Relaxed surfaces of MnV5N3 (Cm)

Miller indices refer to the conventional cell with roughly a = 4.9 Å, b = 8.5 Å, c = 4.5 Å, beta = 90.0°. A slab's termination, or an adsorbate's site, needn't be the most stable one. Unless it was free, the lattice is the bulk crystal's, which may come from another functional.

A (131) slab (10 Mn, 30 N and 50 V atoms), relaxed in r2SCAN with the first 36 atoms held:
90
Lattice="8.4608 0 0 -0.0585 10.2564 0 0 0 24.4472" pbc="T T F"
N 4.234 0.501 10.707
N -0.026 5.629 10.707
V 5.613 3.817 11.587
V 2.775 3.889 11.618
V 8.43 3.877 11.641
V 1.354 8.945 11.587
V 4.171 9.005 11.641
V 6.976 9.017 11.618
N 1.392 2.478 11.756
N 7.056 2.458 11.792
N 2.797 7.586 11.792
N 5.593 7.606 11.756
V -0.006 1.087 11.925
Mn 2.819 1.055 11.937
V 4.195 6.215 11.925
Mn 7.02 6.183 11.937
V 5.659 1.067 11.962
V 1.399 6.195 11.962
N 4.212 4.468 12.86
N -0.048 9.596 12.86
V 1.39 2.656 13.74
V 5.591 7.784 13.74
V 4.207 2.716 13.794
V 7.012 2.728 13.771
V 8.408 7.844 13.794
V 2.753 7.856 13.771
N 2.833 1.297 13.946
N 5.629 1.317 13.909
N 1.369 6.445 13.909
N 7.034 6.425 13.946
Mn 2.797 5.022 14.09
V 5.637 5.035 14.116
V -0.028 5.054 14.079
V 1.377 10.163 14.116
V 4.173 10.183 14.079
Mn 6.998 10.151 14.09
N 1.379 4.839 7.301
N 7.005 4.784 7.325
N 2.745 9.912 7.325
N 5.58 9.967 7.301
V 1.454 1.04 7.417
V 4.205 1.055 7.445
V 5.655 6.168 7.417
V 8.406 6.183 7.445
Mn 2.801 3.384 7.523
Mn 7.002 8.512 7.523
V 6.908 1.124 7.553
V 2.648 6.252 7.553
V 5.712 3.368 7.72
V 1.452 8.496 7.72
V -0.001 3.532 7.776
V 4.201 8.66 7.776
N 0.002 1.719 8.542
N 4.203 6.848 8.542
V 1.354 4.938 9.424
V 5.555 10.067 9.424
V 4.178 5.045 9.499
V 7.018 5.014 9.454
V 2.758 10.142 9.454
V 8.379 10.173 9.499
N 5.588 3.635 9.603
N 1.328 8.763 9.603
V 4.185 2.239 9.736
N 2.814 3.641 9.659
V 8.386 7.368 9.736
N 7.015 8.77 9.659
V 1.426 2.26 9.821
Mn 7.051 2.254 9.812
Mn 2.792 7.382 9.812
V 5.627 7.388 9.821
N 8.424 3.25 15.04
N 4.164 8.379 15.04
V 0 1.408 15.818
V 4.201 6.536 15.818
V 5.636 1.416 15.884
V 2.785 1.536 15.936
V 1.376 6.544 15.884
V 6.987 6.664 15.936
V 1.531 3.772 15.983
V 5.733 8.9 15.983
Mn 6.961 3.865 16.116
Mn 2.701 8.993 16.116
N 1.422 0.143 16.229
V 4.216 3.858 16.183
N 5.623 5.272 16.229
V -0.043 8.986 16.183
N 7.06 0.099 16.251
N 2.8 5.227 16.251
N 4.287 2.141 16.91
N 0.028 7.269 16.91

A (131) slab (10 Mn, 30 N and 50 V atoms, net moment 1.5 μB), relaxed in r2SCAN with the first 32 atoms held:
90
Lattice="8.4608 0 0 -0.0585 10.2564 0 0 0 25.3272" pbc="T T F"
Mn 7.028 4.538 10.663
V 1.407 4.55 10.689
V 4.203 4.57 10.652
V -0.056 9.698 10.652
Mn 2.769 9.666 10.663
V 5.609 9.678 10.689
N 4.22 2.823 11.587
N -0.04 7.951 11.587
V 1.398 1.011 12.467
V 4.215 1.07 12.521
V 7.021 1.083 12.498
V 5.599 6.139 12.467
V 2.761 6.211 12.498
V 8.416 6.199 12.521
N 1.378 4.8 12.636
N 5.579 9.928 12.636
N 7.042 4.78 12.672
N 2.783 9.908 12.672
V -0.02 3.409 12.805
Mn 2.805 3.377 12.817
V 5.645 3.389 12.842
V 1.385 8.517 12.842
V 4.181 8.537 12.805
Mn 7.006 8.505 12.817
N -0.003 1.662 13.74
N 4.198 6.79 13.74
V 1.376 4.978 14.62
V 5.577 10.106 14.62
V 4.193 5.038 14.674
V 6.998 5.05 14.651
V 2.739 10.178 14.651
V 8.394 10.166 14.674
N 0.099 10.14 7.416
N 2.798 1.973 8.225
N 5.625 2.014 8.182
N 1.369 7.12 8.189
N 6.997 7.067 8.194
V 8.392 8.516 8.22
V 1.447 3.361 8.291
V 4.201 3.369 8.331
V 5.646 8.456 8.309
Mn 7.04 0.573 8.363
V 6.899 3.432 8.413
Mn 2.797 5.674 8.423
V 2.653 8.52 8.444
V 1.425 0.572 8.524
V 5.704 5.658 8.594
V 4.236 0.719 8.664
V -0.004 5.847 8.654
N -0.012 4.013 9.42
N 4.196 9.157 9.408
V 5.609 2.12 10.302
V 2.812 2.205 10.335
V 1.342 7.247 10.299
V 7.017 7.319 10.325
V 8.43 2.213 10.365
V 4.169 7.347 10.369
N 1.396 0.821 10.475
N 7.065 0.807 10.525
N 2.801 5.941 10.547
N 5.589 5.952 10.481
N 2.827 3.621 14.842
N 5.611 3.654 14.804
N 1.355 8.775 14.81
N 7.028 8.757 14.855
V 4.228 2.23 14.955
V 1.367 2.28 14.988
Mn 7.057 2.268 14.97
V -0.041 7.368 14.965
Mn 2.784 7.372 14.977
V 5.582 7.409 14.993
N 4.21 0.451 15.922
N 8.421 5.592 15.936
V 0.001 3.75 16.717
V 4.199 8.876 16.713
V 5.67 3.827 16.756
V 2.748 3.894 16.771
V 1.37 8.874 16.784
V 6.98 9.001 16.832
V 5.772 1.007 16.874
V 1.513 6.131 16.948
Mn 2.777 1.103 17.023
V 4.208 6.198 16.966
Mn 6.907 6.169 16.997
V 0.004 1.075 17.057
N 1.412 2.481 17.128
N 5.631 7.61 17.118
N 7.045 2.449 17.153
N 2.807 7.563 17.153
N 0.022 9.61 17.798

A (111) slab (8 Mn, 24 N and 40 V atoms), relaxed in r2SCAN with the first 28 atoms held:
72
Lattice="4.8929 0 0 -0.0498 12.3425 0 0 0 26.353" pbc="T T F"
N 0.001 0.82 11.117
N 2.423 6.991 11.117
V 3.246 5.209 11.417
V 0.774 11.38 11.417
N 2.459 3.403 11.628
N -0.012 9.575 11.628
V 1.653 1.612 11.872
V 4.075 7.783 11.872
V 0.796 4.203 12.382
V 3.218 10.374 12.382
Mn 4.079 0.637 12.884
Mn 1.607 6.808 12.884
V 3.228 3.296 13.469
V 0.756 9.467 13.469
N 2.425 1.497 13.673
N 4.847 7.668 13.673
V 4.041 5.877 13.917
V 1.57 12.048 13.917
N -0.011 4.107 14.211
N 2.41 10.278 14.211
V 0.811 2.324 14.511
V 3.233 8.496 14.511
N 0.025 0.519 14.722
N 2.446 6.69 14.722
V 1.641 4.899 14.966
V 4.062 11.07 14.966
V 3.255 1.318 15.476
V 0.784 7.489 15.476
N 4.71 1.16 7.472
N 2.239 7.331 7.472
V 0.773 2.803 7.663
V 3.194 8.974 7.663
N 2.467 3.753 7.913
N -0.005 9.925 7.913
V 1.646 5.579 7.955
V 4.068 11.75 7.955
V 3.182 1.912 8.411
V 0.711 8.083 8.411
N 2.425 0.094 8.501
N 4.847 6.265 8.501
V 4.058 4.488 8.802
V 1.586 10.659 8.802
V 0.809 0.852 9.251
V 3.231 7.023 9.251
Mn 1.595 3.561 9.837
Mn 4.017 9.732 9.837
V 0.786 6.157 10.377
V 3.207 12.328 10.377
N 4.851 4.361 10.592
N 2.38 10.532 10.592
V 4.032 2.577 10.796
V 1.56 8.748 10.796
Mn 4.057 3.944 15.966
Mn 1.585 10.116 15.966
V 0.812 0.404 16.558
V 3.234 6.575 16.558
N 2.41 4.773 16.786
N 4.832 10.944 16.786
V 1.557 3.011 17.03
V 3.978 9.183 17.03
N 2.457 1.256 17.295
N -0.014 7.428 17.295
V 0.745 5.604 17.51
V 3.166 11.775 17.51
V 4.09 2.076 17.981
N 0.071 3.828 17.978
V 1.619 8.247 17.981
N 2.492 9.999 17.978
V 3.323 4.687 18.511
V 0.852 10.858 18.511
Mn 1.549 1.014 19.134
Mn 3.97 7.185 19.134

A (20-1) slab (10 Mn, 30 N and 50 V atoms), relaxed in r2SCAN with the first 36 atoms held:
90
Lattice="8.4817 0 0 0 10.2875 0 0 0 24.3651" pbc="T T F"
N 4.241 2.791 10.66
N 0 7.935 10.66
V 1.438 1.051 11.563
Mn 4.241 1.067 11.582
V 7.044 1.051 11.563
Mn 0 6.211 11.582
V 2.803 6.195 11.563
V 5.679 6.195 11.563
N 1.438 4.796 11.739
N 7.044 4.796 11.739
N 2.803 9.939 11.739
N 5.679 9.939 11.739
V 0 3.431 11.945
V 2.812 3.357 11.918
V 5.669 3.357 11.918
V 1.429 8.5 11.918
V 7.053 8.5 11.918
V 4.241 8.575 11.945
N 0 1.621 12.802
N 4.241 6.765 12.802
V 1.438 5.025 13.705
Mn 4.241 5.041 13.723
V 7.044 5.025 13.705
Mn 0 10.185 13.723
V 2.803 10.169 13.705
V 5.679 10.169 13.705
N 2.803 3.626 13.881
N 5.679 3.626 13.881
N 1.438 8.769 13.881
N 7.044 8.769 13.881
V 1.429 2.187 14.06
V 7.053 2.187 14.06
V 4.241 2.261 14.086
V 2.812 7.33 14.06
V 5.669 7.33 14.06
V 0 7.405 14.086
N 2.767 1.989 7.312
N 5.715 1.989 7.312
Mn 4.241 3.443 7.336
N 1.474 7.133 7.312
N 7.008 7.133 7.312
Mn 0 8.587 7.336
V 1.507 3.425 7.473
V 6.975 3.425 7.473
V 2.734 8.569 7.473
V 5.748 8.569 7.473
V 1.469 0.585 7.706
V 7.013 0.585 7.706
V 4.241 0.74 7.748
V 2.772 5.728 7.706
V 5.709 5.728 7.706
V 0 5.884 7.747
N 0 4.043 8.489
N 4.241 9.187 8.489
V 2.838 2.187 9.412
V 5.644 2.187 9.412
V 1.403 7.331 9.412
V 7.078 7.331 9.412
Mn 0 2.265 9.469
Mn 4.241 7.408 9.469
N 1.422 0.825 9.598
N 7.06 0.825 9.598
N 2.819 5.968 9.598
N 5.663 5.968 9.598
V 1.432 4.54 9.781
V 7.05 4.54 9.781
V 4.241 4.59 9.819
V 0 9.734 9.82
V 2.809 9.684 9.781
V 5.673 9.684 9.781
N 4.241 0.396 14.954
N 0 5.54 14.954
Mn 0 3.755 15.755
Mn 4.241 8.898 15.755
V 2.776 3.829 15.854
V 5.705 3.829 15.854
V 1.465 8.973 15.854
V 7.017 8.973 15.854
V 2.746 1.027 15.986
V 5.735 1.027 15.986
V 1.494 6.171 15.986
V 6.987 6.171 15.986
V 0 1.049 16.151
N 1.452 2.455 16.18
N 7.03 2.455 16.18
V 4.241 6.193 16.152
N 2.789 7.599 16.18
N 5.693 7.599 16.18
N 4.241 4.459 16.817
N 0 9.603 16.817

A (021) slab (8 Mn, 24 N and 40 V atoms), relaxed in r2SCAN with the first 30 atoms held:
72
Lattice="4.8808 0 0 -0.0515 12.3873 0 0 0 26.3599" pbc="T T F"
V 1.647 5.596 10.871
V 4.061 11.79 10.871
V 0.866 2.977 11.358
V 3.281 9.171 11.358
N 0.032 4.762 11.654
N 2.446 10.956 11.654
V 1.672 0.337 11.866
V 4.087 6.531 11.866
N 2.486 2.119 12.165
N 0.02 8.313 12.165
V 3.319 3.898 12.453
V 0.853 10.092 12.453
N 2.472 5.697 12.649
N 0.006 11.891 12.649
Mn 4.121 1.338 12.898
Mn 1.655 7.532 12.898
V 0.879 4.846 13.462
V 3.293 11.039 13.462
V 1.672 2.306 13.962
V 4.087 8.5 13.962
V 3.307 5.881 14.449
V 0.841 12.074 14.449
N 0.057 1.472 14.745
N 2.472 7.666 14.745
V 4.113 3.241 14.957
V 1.647 9.434 14.957
N 0.046 5.023 15.255
N 2.46 11.216 15.255
V 3.345 0.608 15.544
V 0.879 6.802 15.544
V 3.525 5.192 7.465
V 1.059 11.386 7.465
V 4.011 2.725 7.892
V 1.545 8.918 7.892
V 3.282 0.124 8.341
V 0.816 6.318 8.341
N 2.425 1.843 8.419
N 4.84 8.037 8.419
V 1.724 3.6 8.911
V 4.139 9.794 8.911
N 2.418 5.413 9.022
N -0.048 11.606 9.022
V 0.888 1.001 9.317
V 3.303 7.194 9.317
N 0.045 2.792 9.555
N 2.46 8.985 9.555
Mn 4.115 4.633 9.83
Mn 1.648 10.827 9.83
V 3.306 1.984 10.363
V 0.839 8.178 10.363
N 2.513 2.414 15.74
N 0.047 8.608 15.74
Mn 1.684 4.23 15.976
Mn 4.098 10.423 15.976
V 0.918 1.611 16.511
V 3.333 7.804 16.511
V 4.145 5.102 17.075
V 1.679 11.296 17.075
V 3.357 2.622 17.525
V 0.891 8.816 17.525
N 2.513 4.378 17.845
N 0.047 10.571 17.845
V 1.726 6.169 17.952
V 4.141 12.363 17.952
N 0.039 1.803 18.412
V 0.851 3.631 18.402
N 2.454 7.996 18.412
V 3.266 9.824 18.402
Mn 1.706 0.879 18.821
N 0.226 5.413 18.816
Mn 4.121 7.073 18.821
N 2.64 11.607 18.816
